Relaxed point defects in Cu2ZnSiTe3S (Cm)

Each is one defect in a periodic cell, named by the atoms that it adds and removes. Nearby atoms may have rearranged, and its site needn't be the most stable one. Unless it was free, the lattice is the bulk crystal's, which may come from another functional.

Ni in place of one Si atom (Cu12NiS6Si5Te18Zn6, charge -2, atomic moments summing to 1.7 μB), relaxed in r2SCAN:
48
Lattice="-3.9901 -8.2367 5.7611 3.9901 -8.2367 -5.7611 8.2353 -4.1183 5.7612" pbc="T T T"
S 4.121 -8.227 -4.492
Te 6.1 -10.344 -1.551
Te 2.022 -10.138 -1.562
Te 2.031 -6.346 -1.559
Cu 0.039 -14.623 -0.012
Cu 4.073 -14.206 -0.007
Cu 4.006 -10.526 -0.042
Cu 0.022 -10.099 -0.02
Cu 0.027 -6.373 -0.023
Cu 4.009 -5.936 -0.032
Cu 0.04 -1.841 0.009
Cu 8.093 -10.135 0.055
Te 4.282 -16.475 1.226
Te 0.133 -12.364 1.218
Te 4.246 -8.235 1.178
Te 0.159 -4.109 1.217
S 4.001 -12.356 1.335
Te 8.227 -12.364 1.297
S -0.061 -8.236 1.295
S 4.042 -4.111 1.347
S 8.087 -8.249 1.366
Ni 10.494 -12.361 2.492
Zn 1.965 -16.47 2.618
Si 2.247 -12.376 2.649
Zn 6.03 -12.36 2.632
Zn 1.96 -8.227 2.612
Si 6.37 -16.479 2.689
Si -1.782 -8.24 2.659
Si 6.33 -8.238 2.685
Si 2.266 -4.099 2.66
Zn 10.135 -8.349 2.755
Te 6.18 -14.491 4.247
Te 2.109 -14.351 4.231
Te 2.122 -10.362 4.193
Te -1.941 -10.248 4.19
Te 6.178 -10.233 4.248
Te -1.934 -6.231 4.181
Te 2.126 -6.12 4.195
Te 6.186 -18.461 4.28
Te 6.196 -6.248 4.27
Cu 4.129 -14.645 5.785
Cu 0.081 -10.503 5.756
Cu 4.131 -10.073 5.779
Cu 4.119 -6.353 5.809
Te 4.316 -12.359 6.991
S 4.129 -8.233 7.12
Zn 2.048 -12.351 8.481
Zn 6.158 -8.131 8.51

Ni in place of one Si atom (Cu12NiS6Si5Te18Zn6, atomic moments summing to 1.7 μB), loosely relaxed in r2SCAN:
48
Lattice="-3.9901 -8.2367 5.7611 3.9901 -8.2367 -5.7611 8.2353 -4.1183 5.7612" pbc="T T T"
S 4.032 -8.234 -4.447
Te 2.007 -10.149 -1.567
Te 2.042 -6.329 -1.551
Te 6.082 -10.359 -1.547
Cu 0.03 -14.66 -0.013
Cu 4.064 -14.211 0.005
Cu 4.002 -10.508 -0.029
Cu 0.013 -10.105 0
Cu 8.097 -10.102 0.018
Cu 0.03 -6.366 -0.007
Cu 4.023 -5.959 -0.009
Cu 0.039 -1.811 -0.007
Te 4.26 -16.478 1.214
Te 0.162 -12.377 1.211
Te 4.26 -8.24 1.209
Te 0.165 -4.096 1.205
Te 8.263 -12.358 1.25
S 4.006 -12.349 1.323
S -0.07 -8.235 1.334
S 4.03 -4.114 1.338
S 8.102 -8.247 1.366
Ni 10.45 -12.351 2.546
Zn 1.951 -16.476 2.618
Zn 6.042 -12.36 2.611
Zn 1.971 -8.236 2.649
Si 6.345 -16.48 2.69
Si 2.271 -12.363 2.67
Zn 10.141 -8.317 2.71
Si -1.813 -8.238 2.657
Si 6.35 -8.245 2.69
Si 2.273 -4.116 2.665
Te 6.191 -14.473 4.234
Te 2.108 -14.36 4.228
Te 2.138 -10.357 4.216
Te -1.929 -10.246 4.211
Te 6.207 -10.246 4.236
Te -1.937 -6.232 4.2
Te 2.111 -6.114 4.214
Te 6.186 -18.47 4.262
Te 6.206 -6.248 4.255
Cu 4.141 -14.641 5.775
Cu 0.096 -10.503 5.762
Cu 4.165 -10.058 5.772
Cu 4.124 -6.375 5.774
Te 4.311 -12.35 6.974
S 4.113 -8.221 7.126
Zn 2.054 -12.356 8.455
Zn 6.14 -8.168 8.466

Ni in place of one Si atom (Cu12NiS6Si5Te18Zn6, charge +2), relaxed in r2SCAN:
48
Lattice="-3.9901 -8.2367 5.7611 3.9901 -8.2367 -5.7611 8.2353 -4.1183 5.7612" pbc="T T T"
S 4.039 -8.25 -4.393
Te 1.995 -10.124 -1.636
Te 2.039 -6.332 -1.608
Te 6.079 -10.376 -1.516
Cu 0.039 -14.702 -0.004
Cu 4.07 -14.22 -0.002
Cu 3.983 -10.496 -0.043
Cu 0.035 -10.114 -0.023
Cu 8.11 -10.124 0.038
Cu 0.043 -6.355 -0.021
Cu 4.012 -5.969 -0.024
Cu 0.066 -1.786 0.002
Te 4.262 -16.477 1.223
Te 0.17 -12.386 1.2
Te 4.241 -8.238 1.213
Te 0.183 -4.092 1.204
Te 8.278 -12.378 1.289
S 3.989 -12.35 1.302
S -0.054 -8.234 1.328
S 4.028 -4.117 1.335
S 8.091 -8.256 1.369
Ni 10.441 -12.336 2.518
Zn 1.995 -16.483 2.649
Zn 5.987 -12.373 2.611
Si -1.797 -8.238 2.647
Si 6.347 -16.484 2.698
Si 2.266 -12.359 2.672
Zn 1.97 -8.239 2.655
Si 6.337 -8.243 2.687
Si 2.282 -4.128 2.667
Te 6.194 -14.465 4.241
Te 2.111 -14.362 4.234
Te 2.163 -10.353 4.222
Te 6.224 -10.265 4.218
Te -1.906 -10.239 4.226
Te -1.934 -6.235 4.21
Te 2.122 -6.117 4.236
Te 6.191 -18.477 4.275
Te 6.227 -6.249 4.265
Cu 4.144 -14.637 5.783
Cu 0.13 -10.498 5.765
Cu 4.184 -10.075 5.781
Cu 4.144 -6.382 5.774
Te 4.319 -12.359 6.994
S 4.116 -8.224 7.13
Zn 6.149 -16.505 8.444
Zn 2.05 -12.358 8.45
Zn 6.144 -8.197 8.439

Ni in place of one Si atom (Cu12NiS6Si5Te18Zn6, charge -4, atomic moments summing to 1.5 μB), loosely relaxed in r2SCAN:
48
Lattice="-3.9901 -8.2367 5.7611 3.9901 -8.2367 -5.7611 8.2353 -4.1183 5.7612" pbc="T T T"
S 3.995 -8.243 -4.516
Zn 5.797 -8.291 -3.149
Ni 2.294 -8.203 -3.138
Te 6.084 -10.366 -1.546
Te 2.01 -10.154 -1.512
Te 2.053 -6.3 -1.462
Cu 0.028 -14.627 -0.006
Cu 4.056 -14.229 0.005
Cu 4.009 -10.533 -0.009
Cu 0.009 -10.115 0.015
Cu 8.083 -10.141 0.043
Cu 0.015 -6.351 0.029
Cu 4.084 -5.921 0.006
Te 4.208 -16.486 1.249
Te 0.12 -12.38 1.246
Te 4.261 -8.229 1.198
Te -0.07 -4.092 1.229
S 3.996 -12.371 1.339
Te 8.317 -12.371 1.269
S -0.035 -8.242 1.315
S 4.256 -4.081 1.306
S 8.118 -8.255 1.369
Zn 6.09 -12.366 2.541
Si 2.274 -4.097 2.524
Zn 1.982 -8.187 2.628
Si 6.322 -16.493 2.667
Zn 10.052 -16.326 2.745
Si 2.247 -12.387 2.659
Si -1.757 -8.235 2.676
Si 6.351 -8.239 2.684
Zn 10.126 -8.365 2.807
Te 6.198 -14.486 4.214
Te 2.129 -14.38 4.207
Te 2.151 -10.353 4.177
Te 6.207 -10.262 4.21
Te -1.937 -10.243 4.218
Te -1.951 -6.22 4.185
Te 6.183 -6.226 4.233
Te 2.102 -6.108 4.205
Te 6.185 -18.463 4.271
Cu 0.126 -10.485 5.735
Cu 8.242 -5.975 5.746
Cu 4.159 -14.661 5.766
Cu 4.172 -10.071 5.761
Cu 4.101 -6.342 5.781
Te 4.375 -12.365 6.978
S 4.08 -8.231 7.103
Zn 2.13 -12.341 8.437

Ni in place of one Si atom (Cu12NiS6Si5Te18Zn6, charge -3, atomic moments summing to 0.9 μB), loosely relaxed in r2SCAN:
48
Lattice="-3.9901 -8.2367 5.7611 3.9901 -8.2367 -5.7611 8.2353 -4.1183 5.7612" pbc="T T T"
S 4.038 -8.232 -4.531
Ni 2.325 -8.229 -3.174
Zn 5.849 -8.235 -3.173
Te 6.094 -10.342 -1.557
Te 2.035 -10.159 -1.529
Te 2.06 -6.327 -1.505
Cu 0.035 -14.619 -0.027
Cu 4.064 -14.212 -0.01
Cu 4.015 -10.54 -0.009
Cu 0.025 -10.112 -0.005
Cu 8.092 -10.145 0.043
Cu 0.039 -6.374 0.002
Cu 4.036 -5.928 0.01
Cu 0.035 -1.847 -0.021
Te 4.264 -16.472 1.232
Te 0.14 -12.377 1.228
Te 4.262 -8.242 1.196
Te 0.157 -4.1 1.213
Te 8.329 -12.371 1.261
S -0.066 -8.245 1.301
S 4.023 -12.37 1.351
S 8.116 -8.26 1.356
S 4.046 -4.089 1.354
Zn 6.125 -12.367 2.561
Zn 1.958 -8.218 2.599
Si 6.378 -16.477 2.665
Si 2.259 -12.386 2.654
Si 6.359 -8.255 2.678
Si -1.791 -8.245 2.662
Si 2.26 -4.093 2.657
Zn 10.147 -16.344 2.754
Zn 10.14 -8.382 2.78
Te 6.204 -14.482 4.221
Te 2.112 -14.362 4.232
Te 2.136 -10.355 4.188
Te -1.934 -10.252 4.184
Te 6.215 -10.253 4.232
Te 6.203 -6.252 4.246
Te -1.936 -6.23 4.169
Te 2.118 -6.119 4.193
Te 6.186 -18.455 4.26
Cu 0.092 -10.486 5.747
Cu 4.154 -14.657 5.766
Cu 4.167 -10.068 5.756
Cu 4.126 -6.34 5.778
Te 4.316 -12.362 6.975
S 4.142 -8.222 7.092
Zn 2.056 -12.348 8.478

Ni in place of one Si atom (Cu12NiS6Si5Te18Zn6, charge -1, atomic moments summing to 2.5 μB), loosely relaxed in r2SCAN:
48
Lattice="-3.9901 -8.2367 5.7611 3.9901 -8.2367 -5.7611 8.2353 -4.1183 5.7612" pbc="T T T"
S 4.031 -8.239 -4.458
Ni 2.222 -8.229 -3.192
Te 2.017 -10.181 -1.57
Te 2.042 -6.287 -1.562
Te 6.091 -10.355 -1.543
Cu 0.037 -14.656 -0.015
Cu 4.073 -14.207 -0.006
Cu 4.011 -10.52 -0.028
Cu 0.014 -10.117 -0.001
Cu 8.094 -10.119 0.034
Cu 0.024 -6.36 -0.004
Cu 4.028 -5.944 -0.013
Cu 0.041 -1.823 -0.01
Te 4.25 -16.477 1.221
Te 0.161 -12.38 1.22
Te 4.247 -8.237 1.199
Te 0.169 -4.098 1.213
S 4.012 -12.357 1.333
Te 8.263 -12.357 1.252
S -0.056 -8.239 1.319
S 4.037 -4.107 1.349
S 8.09 -8.242 1.353
Zn 1.933 -16.479 2.618
Zn 6.049 -12.356 2.614
Zn 1.969 -8.236 2.641
Si 6.347 -16.482 2.683
Si 2.264 -12.371 2.663
Zn 10.126 -8.304 2.724
Si -1.798 -8.241 2.65
Si 6.339 -8.241 2.679
Si 2.269 -4.108 2.664
Te 6.191 -14.476 4.233
Te 2.112 -14.358 4.23
Te 2.137 -10.366 4.21
Te -1.929 -10.236 4.203
Te 6.201 -10.238 4.234
Te -1.929 -6.24 4.19
Te 2.122 -6.116 4.208
Te 6.183 -18.464 4.271
Te 6.197 -6.254 4.256
Cu 4.138 -14.633 5.773
Cu 0.095 -10.504 5.758
Cu 4.156 -10.072 5.772
Cu 4.122 -6.36 5.792
Te 4.312 -12.353 6.98
S 4.108 -8.229 7.115
Zn 2.053 -12.354 8.473
Zn 6.146 -8.166 8.473

Ni in place of one Si atom (Cu12NiS6Si5Te18Zn6, charge +1, atomic moments summing to 0.9 μB), loosely relaxed in r2SCAN:
48
Lattice="-3.9901 -8.2367 5.7611 3.9901 -8.2367 -5.7611 8.2353 -4.1183 5.7612" pbc="T T T"
S 4.006 -8.245 -4.446
Ni 2.216 -8.231 -3.198
Te 2.002 -10.147 -1.579
Te 2.056 -6.322 -1.574
Te 6.076 -10.361 -1.539
Cu 0.041 -14.688 -0.033
Cu 4.073 -14.214 0
Cu 3.999 -10.511 -0.029
Cu 0.017 -10.123 0.009
Cu 8.105 -10.109 0.011
Cu 0.052 -6.351 -0.003
Cu 4.032 -5.965 -0.001
Cu 0.062 -1.799 -0.035
Te 4.25 -16.476 1.219
Te 0.186 -12.401 1.203
Te 8.295 -12.356 1.247
Te 4.258 -8.246 1.213
Te 0.173 -4.08 1.209
S 4.022 -12.356 1.321
S -0.05 -8.236 1.33
S 4.034 -4.109 1.34
S 8.107 -8.248 1.354
Zn 1.943 -16.482 2.621
Zn 6.052 -12.354 2.609
Si -1.795 -8.243 2.648
Si 6.343 -16.476 2.683
Si 2.285 -12.366 2.672
Zn 1.979 -8.245 2.655
Si 6.357 -8.248 2.68
Si 2.28 -4.121 2.664
Te 6.203 -14.46 4.231
Te 2.109 -14.372 4.226
Te 2.154 -10.364 4.221
Te -1.904 -10.254 4.204
Te 6.23 -10.248 4.236
Te -1.927 -6.233 4.196
Te 2.12 -6.118 4.225
Te 6.191 -18.464 4.259
Te 6.217 -6.253 4.252
Cu 4.148 -14.635 5.768
Cu 0.117 -10.498 5.763
Cu 4.18 -10.064 5.774
Cu 4.143 -6.367 5.767
Te 4.325 -12.351 6.979
S 4.112 -8.215 7.118
Zn 6.162 -16.537 8.439
Zn 2.063 -12.359 8.452
Zn 6.135 -8.175 8.454
